Relaxed crystal structures

Hf3N (R-3c), relaxed in r2SCAN:
{"group": "R-3c", "cell": {"a": 5.561, "c": 15.535}, "sites": [["Hf", "18e", 0.3451, 0, 0.25], ["N", "6b", 0, 0, 0]]}

MgHf (P4/nmm), relaxed in r2SCAN:
{"group": "P4/nmm", "origin": 2, "cell": {"a": 3.056, "c": 9.624}, "sites": [["Mg", "2c", 0.25, 0.25, 0.1263], ["Hf", "2c", 0.25, 0.25, 0.6114]]}

Hf8N5 (P-4m2), relaxed in r2SCAN:
{"group": "P-4m2", "cell": {"a": 4.499, "c": 9.154}, "sites": [["Hf", "2e", 0, 0, 0.2457], ["Hf", "2f", 0.5, 0.5, 0.2563], ["Hf", "2g", 0, 0.5, 0.0109], ["Hf", "2g", 0, 0.5, 0.4896], ["N", "1a", 0, 0, 0], ["N", "1b", 0.5, 0.5, 0], ["N", "1c", 0.5, 0.5, 0.5], ["N", "2g", 0, 0.5, 0.2462]]}
